Relaxed surfaces of TiV2O4 (P-1)

Miller indices refer to the conventional cell with roughly a = 5.2 Å, b = 5.9 Å, c = 5.2 Å, alpha = 90.0°, beta = 103.1°, gamma = 73.4°. A slab's termination, or an adsorbate's site, needn't be the most stable one. Unless it was free, the lattice is the bulk crystal's, which may come from another functional.

A (22-1) slab with H added as an adsorbate (1 H, 32 O, 8 Ti and 16 V atoms, net moment 1 μB), relaxed in r2SCAN+U with the first 14 atoms held:
57
Lattice="6.6667 0 0 -1.1721 10.3516 0 0 0 21.501" pbc="T T F"
O 6.203 1.998 5.882
O 2.284 7.174 5.881
O 1.916 0.409 6.308
V 1.462 2.375 6.281
O 3.314 3.235 6.292
Ti 5.379 3.674 6.331
O 4.663 5.586 6.308
V 4.21 7.551 6.281
O -0.605 8.411 6.292
Ti 1.46 8.85 6.33
V 6.55 0.07 6.37
O 0.771 4.318 6.37
V 2.63 5.245 6.37
O 3.519 9.494 6.37
O 1.467 2.556 8.299
V 3.44 2.968 8.346
O 4.208 7.73 8.305
V -0.484 8.141 8.35
V 1.961 0.611 8.433
O 5.353 3.779 8.393
Ti 0.74 4.408 8.412
O 2.8 4.952 8.425
V 4.715 5.787 8.437
O 1.43 8.953 8.393
Ti 3.482 9.574 8.413
O -1.125 10.125 8.428
O 3.96 1.054 8.546
O 0.042 6.238 8.556
O 3.473 3.165 10.431
O -0.46 8.325 10.44
O 2.065 0.422 10.589
V 3.965 1.269 10.609
V 5.475 3.584 10.579
O 0.704 4.437 10.574
Ti 2.767 4.991 10.587
O 4.824 5.596 10.599
V 0.065 6.42 10.649
V 1.538 8.765 10.572
O 3.435 9.634 10.618
Ti 5.495 10.158 10.579
O 5.946 1.639 10.686
O 2.041 6.825 10.718
Ti 1.881 0.416 12.646
O 2.797 5.032 12.635
O 3.94 1.277 12.726
V 6.044 1.797 12.73
O 5.535 3.802 12.699
V 0.931 4.213 12.65
Ti 4.814 5.683 12.665
O 0.154 6.181 12.702
O 1.603 8.973 12.701
V 3.663 9.228 12.662
O 5.467 10.155 12.654
V 2.029 6.938 12.754
H 3.587 2.118 13.063
O 1.303 2.21 13.089
O 3.96 7.353 13.156

A (22-1) slab with H added as an adsorbate (1 H, 32 O, 8 Ti and 16 V atoms, net moment 1 μB), relaxed in r2SCAN+U with the first 14 atoms held:
57
Lattice="6.6667 0 0 -1.1721 10.3516 0 0 0 21.501" pbc="T T F"
O 6.203 1.998 5.882
O 2.284 7.174 5.881
O 1.916 0.409 6.308
V 1.462 2.375 6.281
O 3.314 3.235 6.292
Ti 5.379 3.674 6.331
O 4.663 5.586 6.308
V 4.21 7.551 6.281
O -0.605 8.411 6.292
Ti 1.46 8.85 6.33
V 6.55 0.07 6.37
O 0.771 4.318 6.37
V 2.63 5.245 6.37
O 3.519 9.494 6.37
O 1.467 2.556 8.298
O 4.206 7.733 8.3
V -0.488 8.144 8.348
V 1.966 0.611 8.435
V 3.438 2.965 8.353
O 5.347 3.78 8.399
Ti 0.733 4.405 8.407
O 2.796 4.948 8.43
V 4.707 5.79 8.434
O 1.433 8.953 8.39
Ti 3.488 9.587 8.409
O -1.123 10.128 8.434
O 0.035 6.239 8.546
O 3.964 1.064 8.561
O -0.458 8.327 10.437
O 3.459 3.14 10.452
V 1.547 8.751 10.538
O 2.076 0.418 10.598
V 5.455 3.591 10.598
O 0.689 4.441 10.558
Ti 2.756 4.965 10.592
O 4.811 5.606 10.593
V 0.048 6.426 10.632
O 3.455 9.608 10.584
Ti 5.503 10.169 10.6
V 3.989 1.239 10.66
O 5.975 1.655 10.717
O 2.023 6.806 10.704
Ti 1.999 0.315 12.634
V 0.818 4.318 12.628
O 2.757 5.044 12.65
O 3.999 0.967 12.714
O 5.479 3.847 12.731
Ti 4.765 5.729 12.659
O 0.129 6.251 12.69
V 2.041 6.958 12.732
O 1.573 8.908 12.702
V 3.618 9.331 12.653
O 5.497 10.221 12.67
V 5.866 1.817 12.772
O 1.42 2.251 13.195
O 3.946 7.396 13.163
H 2.316 2.594 13.332

A (22-1) slab with H added as an adsorbate (1 H, 32 O, 8 Ti and 16 V atoms, net moment 1 μB), relaxed in r2SCAN+U with the first 14 atoms held:
57
Lattice="6.6667 0 0 -1.1721 10.3516 0 0 0 21.501" pbc="T T F"
O 6.203 1.998 5.882
O 2.284 7.174 5.881
O 1.916 0.409 6.308
V 1.462 2.375 6.281
O 3.314 3.235 6.292
Ti 5.379 3.674 6.331
O 4.663 5.586 6.308
V 4.21 7.551 6.281
O -0.605 8.411 6.292
Ti 1.46 8.85 6.33
V 6.55 0.07 6.37
O 0.771 4.318 6.37
V 2.63 5.245 6.37
O 3.519 9.494 6.37
O 1.468 2.557 8.298
V 3.439 2.964 8.35
O 4.209 7.732 8.299
V -0.486 8.146 8.349
V 1.967 0.613 8.443
O 5.348 3.775 8.399
Ti 0.733 4.406 8.404
O 2.797 4.946 8.429
V 4.709 5.787 8.434
O 1.431 8.955 8.387
Ti 3.486 9.584 8.41
O -1.126 10.133 8.442
O 0.037 6.24 8.54
O 3.967 1.066 8.576
O 3.463 3.133 10.442
O -0.454 8.332 10.438
O 0.683 4.426 10.549
V 1.55 8.739 10.549
O 2.076 0.401 10.602
V 5.454 3.575 10.597
Ti 2.754 4.951 10.588
O 4.807 5.588 10.586
V 0.049 6.421 10.626
O 3.459 9.603 10.575
Ti 5.507 10.167 10.597
V 3.986 1.229 10.67
O 2.035 6.795 10.711
O 5.973 1.645 10.769
V 0.825 4.327 12.607
O 2.76 5.015 12.648
O 1.635 8.821 12.649
V 3.667 9.273 12.642
Ti 2.025 0.32 12.669
O 5.485 3.832 12.727
Ti 4.758 5.701 12.653
O 0.116 6.249 12.69
V 2.02 6.898 12.74
O -1.077 10.213 12.706
O 3.932 0.903 12.758
V 5.82 1.786 12.834
O 1.249 2.318 13.196
O 3.93 7.34 13.192
H 1.728 2.486 14.015

A (22-1) slab with H added as an adsorbate (1 H, 32 O, 8 Ti and 16 V atoms, net moment 1 μB), relaxed in r2SCAN+U with the first 14 atoms held:
57
Lattice="6.6667 0 0 -1.1721 10.3516 0 0 0 21.501" pbc="T T F"
O 6.203 1.998 5.882
O 2.284 7.174 5.881
O 1.916 0.409 6.308
V 1.462 2.375 6.281
O 3.314 3.235 6.292
Ti 5.379 3.674 6.331
O 4.663 5.586 6.308
V 4.21 7.551 6.281
O -0.605 8.411 6.292
Ti 1.46 8.85 6.33
V 6.55 0.07 6.37
O 0.771 4.318 6.37
V 2.63 5.245 6.37
O 3.519 9.494 6.37
O 1.459 2.553 8.302
O 4.213 7.732 8.301
V -0.481 8.139 8.346
V 1.961 0.612 8.429
V 3.433 2.968 8.351
O 5.353 3.78 8.393
Ti 0.742 4.401 8.418
O 2.796 4.95 8.431
V 4.712 5.789 8.444
O 1.43 8.954 8.394
Ti 3.482 9.58 8.408
O -1.122 10.124 8.422
O 3.956 1.059 8.54
O 0.045 6.235 8.557
O 3.453 3.15 10.445
O -0.46 8.319 10.428
V 5.45 3.584 10.545
O 2.056 0.427 10.578
V 3.968 1.246 10.626
O 0.695 4.434 10.608
Ti 2.765 4.993 10.604
O 4.817 5.596 10.612
V 0.076 6.416 10.634
V 1.527 8.769 10.579
O 3.432 9.614 10.585
Ti 5.501 10.15 10.576
O 5.937 1.633 10.701
O 2.043 6.832 10.703
O 5.502 10.144 12.626
Ti 2.003 0.547 12.651
O 4.026 1.037 12.678
O 5.366 3.74 12.691
V 0.966 4.181 12.697
O 2.858 5.093 12.655
Ti 4.83 6.013 12.654
O 0.082 6.169 12.734
V 2.01 7.023 12.748
O 1.576 9.032 12.699
V 3.589 9.455 12.65
V 5.98 1.681 12.754
H 4.454 3.612 13.002
O 3.931 7.573 13.147
O 1.213 2.214 13.166

A (22-1) slab with H added as an adsorbate (1 H, 32 O, 8 Ti and 16 V atoms, net moment 1 μB), relaxed in r2SCAN+U with the first 14 atoms held:
57
Lattice="6.6667 0 0 -1.1721 10.3516 0 0 0 21.501" pbc="T T F"
O 6.203 1.998 5.882
O 2.284 7.174 5.881
O 1.916 0.409 6.308
V 1.462 2.375 6.281
O 3.314 3.235 6.292
Ti 5.379 3.674 6.331
O 4.663 5.586 6.308
V 4.21 7.551 6.281
O -0.605 8.411 6.292
Ti 1.46 8.85 6.33
V 6.55 0.07 6.37
O 0.771 4.318 6.37
V 2.63 5.245 6.37
O 3.519 9.494 6.37
O 1.464 2.555 8.3
O 4.207 7.727 8.3
V -0.488 8.139 8.35
V 1.963 0.612 8.439
V 3.435 2.966 8.351
O 5.35 3.778 8.383
Ti 0.743 4.406 8.412
O 2.798 4.951 8.434
V 4.713 5.785 8.446
O 1.427 8.954 8.394
Ti 3.482 9.577 8.407
O -1.124 10.127 8.429
O 3.958 1.059 8.557
O 0.042 6.236 8.561
O 3.466 3.157 10.44
O -0.47 8.315 10.443
V 5.459 3.592 10.541
O 2.06 0.421 10.611
V 3.981 1.24 10.643
O 0.705 4.432 10.579
Ti 2.787 4.991 10.602
O 4.825 5.575 10.584
V 0.03 6.407 10.647
V 1.528 8.761 10.563
O 3.447 9.596 10.578
Ti 5.503 10.146 10.583
O 5.964 1.655 10.715
O 2.008 6.813 10.723
O 5.498 3.761 12.623
V 0.876 4.15 12.648
V 3.606 9.315 12.615
O 5.439 10.233 12.631
Ti 2.024 0.529 12.672
O 4.106 0.962 12.713
V 5.927 1.829 12.722
O 2.819 5.087 12.671
O 0.069 6.144 12.722
V 2.039 7 12.739
O 1.589 8.983 12.703
Ti 4.798 5.686 12.901
O 4.015 7.402 12.954
O 1.177 2.183 13.115
H 4.859 5.429 14.593

A (22-1) slab with H added as an adsorbate (1 H, 32 O, 8 Ti and 16 V atoms, net moment 1 μB), relaxed in r2SCAN+U with the first 14 atoms held:
57
Lattice="6.6667 0 0 -1.1721 10.3516 0 0 0 21.501" pbc="T T F"
O 6.203 1.998 5.882
O 2.284 7.174 5.881
O 1.916 0.409 6.308
V 1.462 2.375 6.281
O 3.314 3.235 6.292
Ti 5.379 3.674 6.331
O 4.663 5.586 6.308
V 4.21 7.551 6.281
O -0.605 8.411 6.292
Ti 1.46 8.85 6.33
V 6.55 0.07 6.37
O 0.771 4.318 6.37
V 2.63 5.245 6.37
O 3.519 9.494 6.37
O 1.466 2.557 8.296
O 4.208 7.73 8.301
V 1.96 0.616 8.431
V 3.44 2.964 8.36
O 5.35 3.787 8.387
Ti 0.741 4.407 8.41
O 2.797 4.955 8.422
V 4.708 5.793 8.438
V -0.483 8.137 8.371
O 1.424 8.958 8.391
Ti 3.479 9.573 8.406
O -1.128 10.13 8.423
O 3.956 1.045 8.546
O 0.036 6.231 8.557
O 3.477 3.184 10.433
V 5.48 3.653 10.54
O -0.458 8.355 10.467
Ti 5.492 10.189 10.537
O 1.991 0.464 10.593
V 3.931 1.23 10.623
O 0.75 4.394 10.596
Ti 2.747 5.004 10.568
O 4.75 5.64 10.606
V 1.555 8.825 10.556
O 3.493 9.579 10.615
O 5.934 1.674 10.694
V 0.035 6.377 10.654
O 2.033 6.852 10.726
Ti 1.912 0.458 12.63
V 0.88 4.161 12.623
O 2.701 5.011 12.649
Ti 4.784 5.659 12.646
V 3.757 9.091 12.555
V 5.998 1.863 12.697
O 5.526 3.819 12.715
O 0.153 6.125 12.749
V 2 6.982 12.736
O 1.722 9.073 12.717
O 5.393 10.216 12.663
O 3.899 1.412 12.769
H 3.569 2.302 12.964
O 1.26 2.243 13.067
O 3.943 7.329 13.199

A (22-1) slab with H added as an adsorbate (1 H, 32 O, 8 Ti and 16 V atoms, net moment 1 μB), relaxed in r2SCAN+U with the first 14 atoms held:
57
Lattice="6.6667 0 0 -1.1721 10.3516 0 0 0 21.501" pbc="T T F"
O 6.203 1.998 5.882
O 2.284 7.174 5.881
O 1.916 0.409 6.308
V 1.462 2.375 6.281
O 3.314 3.235 6.292
Ti 5.379 3.674 6.331
O 4.663 5.586 6.308
V 4.21 7.551 6.281
O -0.605 8.411 6.292
Ti 1.46 8.85 6.33
V 6.55 0.07 6.37
O 0.771 4.318 6.37
V 2.63 5.245 6.37
O 3.519 9.494 6.37
O 1.47 2.559 8.298
O 4.207 7.728 8.295
V 1.968 0.619 8.435
V 3.444 2.966 8.369
O 5.35 3.785 8.394
Ti 0.741 4.403 8.411
O 2.798 4.953 8.427
V 4.706 5.792 8.44
V -0.486 8.133 8.362
O 1.424 8.958 8.389
Ti 3.473 9.573 8.407
O -1.129 10.134 8.421
O 3.965 1.058 8.558
O 0.033 6.227 8.552
O 3.486 3.168 10.454
O -0.468 8.336 10.457
Ti 5.492 10.161 10.505
O 1.992 0.46 10.591
V 3.976 1.187 10.645
V 5.485 3.652 10.566
O 0.752 4.401 10.594
Ti 2.753 4.977 10.576
O 4.752 5.64 10.61
V 0.03 6.375 10.643
V 1.529 8.818 10.55
O 3.485 9.561 10.57
O 2.015 6.847 10.712
O 5.973 1.647 10.787
Ti 2.203 0.723 12.597
V 0.854 4.185 12.631
O 2.678 5.089 12.645
V 3.497 9.294 12.607
O 5.502 3.849 12.725
Ti 4.735 5.741 12.653
O 0.145 6.167 12.741
V 1.968 7.026 12.7
O 1.482 9.024 12.696
O 5.486 10.098 12.696
O 4.134 0.978 12.796
V 5.935 1.914 12.776
O 1.216 2.264 13.116
H -0.657 9.38 13.083
O 3.886 7.404 13.153

A (22-1) slab (32 O, 8 Ti and 16 V atoms), relaxed in r2SCAN+U with the first 14 atoms held:
56
Lattice="6.6667 0 0 -1.1721 10.3516 0 0 0 21.501" pbc="T T F"
O 6.203 1.998 5.882
O 2.284 7.174 5.881
O 1.916 0.409 6.308
V 1.462 2.375 6.281
O 3.314 3.235 6.292
Ti 5.379 3.674 6.331
O 4.663 5.586 6.308
V 4.21 7.551 6.281
O -0.605 8.411 6.292
Ti 1.46 8.85 6.33
V 6.55 0.07 6.37
O 0.771 4.318 6.37
V 2.63 5.245 6.37
O 3.519 9.494 6.37
O 1.463 2.556 8.3
O 4.21 7.732 8.299
V -0.485 8.142 8.349
V 1.962 0.613 8.438
V 3.435 2.965 8.35
O 5.349 3.78 8.393
Ti 0.739 4.406 8.408
O 2.797 4.95 8.427
V 4.71 5.789 8.439
O 1.429 8.956 8.393
Ti 3.486 9.583 8.408
O -1.123 10.126 8.426
O 3.957 1.061 8.562
O 0.038 6.237 8.561
O 3.462 3.143 10.442
O -0.459 8.318 10.441
O 2.068 0.422 10.609
V 5.456 3.589 10.563
O 0.703 4.429 10.574
Ti 2.76 4.974 10.593
O 4.817 5.597 10.609
V 1.536 8.766 10.564
O 3.448 9.606 10.575
Ti 5.508 10.149 10.593
V 3.986 1.238 10.654
O 5.958 1.648 10.703
V 0.066 6.414 10.653
O 2.039 6.825 10.702
V 0.869 4.134 12.631
O 2.729 5.061 12.632
V 3.617 9.309 12.632
O 5.476 10.236 12.631
Ti 2.04 0.532 12.671
O 4.106 0.968 12.713
V 5.956 1.83 12.721
O 5.502 3.794 12.692
Ti 4.787 5.705 12.67
O 0.185 6.143 12.71
V 2.036 7.006 12.72
O 1.584 8.971 12.691
O 1.212 2.206 13.127
O 3.963 7.383 13.122
